Relaxed surfaces of In5Te (Cm)

Miller indices refer to the conventional cell with roughly a = 12.2 Å, b = 4.2 Å, c = 7.8 Å, beta = 119.3°. A slab's termination, or an adsorbate's site, needn't be the most stable one. Unless it was free, the lattice is the bulk crystal's, which may come from another functional.

A (20-1) slab (10 In and 2 Te atoms), relaxed in RPBE with the first 6 atoms held:
12
Lattice="4.2913 0 0 2.1457 7.3846 0 0 0 23.8309" pbc="T T F"
In 4.291 4.742 10.376
In 4.291 0.031 10.463
Te 2.146 2.3 10.706
In 2.146 5.593 13.124
In 2.146 0.604 13.514
In 4.291 3.156 13.616
In 2.114 0.536 7.74
In 4.246 2.967 7.664
In 2.125 5.502 7.796
In 2.158 5.678 16.348
In 2.159 1.322 16.637
Te 4.304 3.509 16.976

A (20-1) slab (10 In and 2 Te atoms), relaxed in RPBE with the first 7 atoms held:
12
Lattice="4.2913 0 0 2.1457 7.3846 0 0 0 23.8309" pbc="T T F"
In 4.246 2.967 6.414
In 2.114 0.536 6.49
In 2.125 5.502 6.546
In 4.291 4.742 9.126
In 4.291 0.031 9.213
Te 2.146 2.3 9.456
In 2.146 5.593 11.874
In 2.133 0.601 12.113
In 4.274 3.139 12.612
In 2.131 5.575 15.121
In 2.135 1.194 15.306
Te 4.28 3.411 15.813

A (20-1) slab (10 In and 2 Te atoms), relaxed in RPBE with the first 7 atoms held:
12
Lattice="4.2913 0 0 2.1457 7.3846 0 0 0 23.8309" pbc="T T F"
Te 4.304 3.509 5.605
In 2.159 1.322 5.944
In 2.158 5.678 6.233
In 4.291 3.156 8.965
In 2.146 0.604 9.066
In 2.146 5.593 9.456
Te 2.146 2.3 11.874
In 4.239 4.925 11.942
In 4.255 0.048 12.009
In 1.822 5.603 14.64
In 3.942 3.129 14.728
In 1.864 0.664 14.793

A (20-1) slab with H added as an adsorbate (1 H, 20 In and 4 Te atoms), relaxed in RPBE with the first 14 atoms held:
25
Lattice="2.1457 7.3846 0 -8.5827 0 0 0 0 23.8309" pbc="T T F"
In -4.337 2.967 6.414
In -0.046 2.967 6.414
In -6.469 0.536 6.49
In -2.177 0.536 6.49
In -6.458 5.502 6.546
In -2.166 5.502 6.546
In -4.291 4.742 9.126
In 0 4.742 9.126
In -4.291 0.031 9.213
In 0 0.031 9.213
Te -6.437 2.3 9.456
Te -2.146 2.3 9.456
In -6.437 5.593 11.874
In -2.146 5.593 11.874
In -6.339 0.505 12.154
In -2.147 0.613 12.164
In -4.3 3.261 12.6
In -0.107 3.327 12.836
H -7.137 1.998 13.378
In -6.691 5.899 15.102
In -2.386 5.966 15.106
In -2.362 1.518 15.348
In -6.716 1.516 15.582
Te -4.511 3.755 15.731
Te -0.252 3.773 15.958

A (20-1) slab with H added as an adsorbate (1 H, 20 In and 4 Te atoms), relaxed in RPBE with the first 14 atoms held:
25
Lattice="2.1457 7.3846 0 -8.5827 0 0 0 0 23.8309" pbc="T T F"
Te -4.279 3.509 5.605
Te 0.013 3.509 5.605
In -6.423 1.322 5.944
In -2.132 1.322 5.944
In -6.425 5.678 6.233
In -2.134 5.678 6.233
In -4.291 3.156 8.965
In 0 3.156 8.965
In -6.437 0.604 9.066
In -2.146 0.604 9.066
In -6.437 5.593 9.456
In -2.146 5.593 9.456
Te -6.437 2.3 11.874
Te -2.146 2.3 11.874
In 0.085 4.835 11.849
In -4.323 4.941 11.905
In -0.006 0.098 11.998
In -2.089 7.381 12.007
In -0.805 6.003 14.647
In -5.678 0.697 14.822
In -7.584 3.287 14.845
In -6.095 6.177 14.791
In -4.012 3.759 14.854
In -1.708 1.489 14.986
H -2.363 4.982 15.224

A (20-1) slab with H added as an adsorbate (1 H, 20 In and 4 Te atoms), relaxed in RPBE with the first 14 atoms held:
25
Lattice="2.1457 7.3846 0 -8.5827 0 0 0 0 23.8309" pbc="T T F"
In -4.337 2.967 6.414
In -0.046 2.967 6.414
In -6.469 0.536 6.49
In -2.177 0.536 6.49
In -6.458 5.502 6.546
In -2.166 5.502 6.546
In -4.291 4.742 9.126
In 0 4.742 9.126
In -4.291 0.031 9.213
In 0 0.031 9.213
Te -6.437 2.3 9.456
Te -2.146 2.3 9.456
In -6.437 5.593 11.874
In -2.146 5.593 11.874
In -6.444 0.699 12.25
In -2.138 0.664 12.229
In -4.321 3.225 12.58
In 0 3.293 12.717
In -2.316 6.117 14.811
In -6.425 6.383 14.922
In -2.058 1.953 15.534
In -6.556 1.763 15.662
Te -4.38 4.083 15.663
H -4.828 0.284 15.83
Te -0.077 4.427 15.761

A (20-1) slab with CO2H added as an adsorbate (1 C, 1 H, 20 In, 2 O and 4 Te atoms), relaxed in RPBE with the first 14 atoms held:
28
Lattice="2.1457 7.3846 0 -8.5827 0 0 0 0 23.8309" pbc="T T F"
In -4.337 2.967 6.414
In -0.046 2.967 6.414
In -6.469 0.536 6.49
In -2.177 0.536 6.49
In -6.458 5.502 6.546
In -2.166 5.502 6.546
In -4.291 4.742 9.126
In 0 4.742 9.126
In -4.291 0.031 9.213
In 0 0.031 9.213
Te -6.437 2.3 9.456
Te -2.146 2.3 9.456
In -6.437 5.593 11.874
In -2.146 5.593 11.874
In -2.122 0.658 12.214
In -6.444 0.6 12.412
In -4.248 3.214 12.649
In 0.038 3.254 12.635
In -2.131 6.177 15.026
In -6.151 6.214 15.235
In -6.404 1.839 15.336
In -1.923 1.68 15.42
Te 0.092 4.086 15.701
Te -4.151 3.812 15.82
C -6.788 0.907 17.477
O -5.366 7.302 17.589
H -5.71 2.201 18.373
O -6.244 1.421 18.62

A (20-1) slab with N added as an adsorbate (20 In, 1 N and 4 Te atoms), relaxed in RPBE with the first 14 atoms held:
25
Lattice="2.1457 7.3846 0 -8.5827 0 0 0 0 23.8309" pbc="T T F"
Te -4.279 3.509 5.605
Te 0.013 3.509 5.605
In -6.423 1.322 5.944
In -2.132 1.322 5.944
In -6.425 5.678 6.233
In -2.134 5.678 6.233
In -4.291 3.156 8.965
In 0 3.156 8.965
In -6.437 0.604 9.066
In -2.146 0.604 9.066
In -6.437 5.593 9.456
In -2.146 5.593 9.456
Te -6.437 2.3 11.874
Te -2.146 2.3 11.874
In -4.19 4.909 11.928
In -0.13 4.876 11.931
In 0.01 0.057 11.964
In -4.305 0.088 12.068
N 2.089 7.206 14.158
In -6.498 5.037 14.581
In -4.061 3.089 14.735
In -2.017 0.566 14.904
In -6.879 0.997 14.947
In -0.635 3.483 14.904
In -2.416 6.124 14.886

A (20-1) slab with N added as an adsorbate (20 In, 1 N and 4 Te atoms), relaxed in RPBE with the first 14 atoms held:
25
Lattice="2.1457 7.3846 0 -8.5827 0 0 0 0 23.8309" pbc="T T F"
Te -4.279 3.509 5.605
Te 0.013 3.509 5.605
In -6.423 1.322 5.944
In -2.132 1.322 5.944
In -6.425 5.678 6.233
In -2.134 5.678 6.233
In -4.291 3.156 8.965
In 0 3.156 8.965
In -6.437 0.604 9.066
In -2.146 0.604 9.066
In -6.437 5.593 9.456
In -2.146 5.593 9.456
Te -6.437 2.3 11.874
Te -2.146 2.3 11.874
In 0.013 0.055 11.988
In -4.222 4.875 11.989
In -0.053 4.858 12.039
In -4.259 0.051 12.052
In -5.966 1.064 14.807
In -2.026 5.767 14.807
In -2.271 1.736 14.967
In -6.527 6.844 15.035
In -4.643 3.962 15.091
In 0.42 3.658 15.223
N -6.472 4.858 15.76

A (20-1) slab (20 In and 4 Te atoms), relaxed in RPBE with the first 14 atoms held:
24
Lattice="2.1457 7.3846 0 -8.5827 0 0 0 0 23.8309" pbc="T T F"
Te -4.279 3.509 5.605
Te 0.013 3.509 5.605
In -6.423 1.322 5.944
In -2.132 1.322 5.944
In -6.425 5.678 6.233
In -2.134 5.678 6.233
In -4.291 3.156 8.965
In 0 3.156 8.965
In -6.437 0.604 9.066
In -2.146 0.604 9.066
In -6.437 5.593 9.456
In -2.146 5.593 9.456
Te -6.437 2.3 11.874
Te -2.146 2.3 11.874
In -4.316 4.869 11.933
In -0.019 4.9 11.95
In -8.579 0.004 12.089
In -4.317 0.006 12.114
In -4.436 2.857 14.742
In -6.622 5.37 14.729
In -2.376 0.295 14.809
In -1.02 3.634 14.797
In -3.249 5.996 14.821
In -7.293 1.242 14.908

A (20-1) slab with O added as an adsorbate (20 In, 1 O and 4 Te atoms), relaxed in RPBE with the first 14 atoms held:
25
Lattice="2.1457 7.3846 0 -8.5827 0 0 0 0 23.8309" pbc="T T F"
Te -4.279 3.509 5.605
Te 0.013 3.509 5.605
In -6.423 1.322 5.944
In -2.132 1.322 5.944
In -6.425 5.678 6.233
In -2.134 5.678 6.233
In -4.291 3.156 8.965
In 0 3.156 8.965
In -6.437 0.604 9.066
In -2.146 0.604 9.066
In -6.437 5.593 9.456
In -2.146 5.593 9.456
Te -6.437 2.3 11.874
Te -2.146 2.3 11.874
In -4.224 4.99 11.884
In 0.001 0.111 11.985
In -0.12 4.922 11.954
In -4.292 0.116 12.097
O 2.048 7.338 14.241
In -6.529 5.109 14.636
In -3.965 3.341 14.678
In -0.702 3.668 14.924
In -2.521 6.257 14.908
In -2.082 0.716 15.049
In -6.916 1.247 15.051
